Relaxed structures: Fm-3m KF(100) on Pca21 HfO2(100)

2 cells of KF(100) on 1 of HfO2(100), with [010] along [010]; the film is strained by −4.5% and −5.0% in the plane and +1.8% along its normal. The learned potential PET-MAD placed the film on the substrate, for up to three pairs of terminations. DFT then relaxed up to 6 Å on each side of the interface, with the rest of the substrate held and the rest of the film rigid, and the same atoms of each slab alone.

The interface (14 F, 14 Hf, 14 K and 28 O atoms), relaxed in r2SCAN+rVV10:
70
Lattice="5.0147 0 0 0 5.0371 0 0 0 50.4" pbc="T T F"
O 0.015 3.817 6.978
O 2.463 1.127 7.164
Hf 1.203 2.534 7.912
Hf 3.792 4.989 8.094
O 2.72 3.434 8.781
O 0.083 1.286 9.029
O 0.11 3.794 9.568
O 2.738 0.844 9.906
Hf 3.818 2.518 10.503
Hf 1.179 5.009 10.828
O 2.18 3.27 11.399
O 4.831 1.26 11.82
O 4.823 3.772 12.127
O 2.146 0.694 12.614
Hf 1.165 2.522 13.133
Hf 3.849 0.003 13.474
O 2.869 3.213 13.992
O 0.203 1.261 14.529
O 0.203 3.779 14.688
O 2.869 0.694 15.226
Hf 3.849 2.522 15.744
Hf 1.165 0.003 16.085
O 2.146 3.213 16.603
O 4.812 1.261 17.141
O 4.812 3.779 17.3
O 2.146 0.694 17.837
Hf 1.165 2.522 18.355
Hf 3.849 0.003 18.696
O 2.869 3.213 19.215
O 0.187 1.252 19.682
O 0.179 3.798 20.06
O 2.838 0.742 20.445
Hf 3.816 2.476 20.975
Hf 1.2 0.027 21.382
O 2.291 3.368 21.911
O 0.029 1.462 22.222
O 5.009 4.021 23.002
O 2.415 0.894 23.125
Hf 1.283 2.521 23.667
Hf 3.822 0.06 24.213
O 2.6 3.54 24.726
O 0.127 1.464 24.886
F 3.683 0.08 26.384
K 3.733 2.601 27.038
K 1.206 0.136 27.074
F 1.226 2.666 27.577
F 1.203 0.109 29.921
F 3.72 2.606 29.948
K 3.711 0.088 29.952
K 1.211 2.625 30.036
K 1.207 0.097 32.659
F 3.715 0.097 32.659
F 1.207 2.616 32.659
K 3.715 2.616 32.659
F 1.207 0.097 35.344
K 3.715 0.097 35.344
K 1.207 2.616 35.344
F 3.715 2.616 35.344
K 1.207 0.097 38.029
F 3.715 0.097 38.029
F 1.207 2.616 38.029
K 3.715 2.616 38.029
F 1.216 0.105 40.723
K 3.723 0.104 40.72
K 1.216 2.622 40.72
F 3.723 2.623 40.723
K 1.206 0.097 43.413
F 3.713 0.097 43.392
F 1.206 2.615 43.392
K 3.714 2.615 43.413

The strained slab of Fm-3m KF(100) alone (14 F and 14 K atoms), relaxed in r2SCAN+rVV10:
28
Lattice="5.0147 0 0 0 5.0371 0 0 0 30.24" pbc="T T F"
K 3.713 2.613 7.039
K 1.205 0.097 7.056
F 3.713 0.095 7.077
F 1.205 2.615 7.07
F 1.207 0.097 9.758
K 3.715 0.094 9.758
K 1.208 2.615 9.759
F 3.715 2.613 9.752
K 1.21 0.094 12.446
F 3.717 0.094 12.446
F 1.21 2.613 12.446
K 3.717 2.613 12.446
F 1.21 0.094 15.131
K 3.717 0.094 15.131
K 1.21 2.613 15.131
F 3.717 2.613 15.131
K 1.21 0.094 17.816
F 3.717 0.094 17.816
F 1.21 2.613 17.816
K 3.717 2.613 17.816
F 1.219 0.102 20.51
K 3.725 0.101 20.507
K 1.218 2.62 20.507
F 3.726 2.621 20.51
K 1.209 0.094 23.201
F 3.716 0.094 23.179
F 1.209 2.613 23.179
K 3.716 2.613 23.201
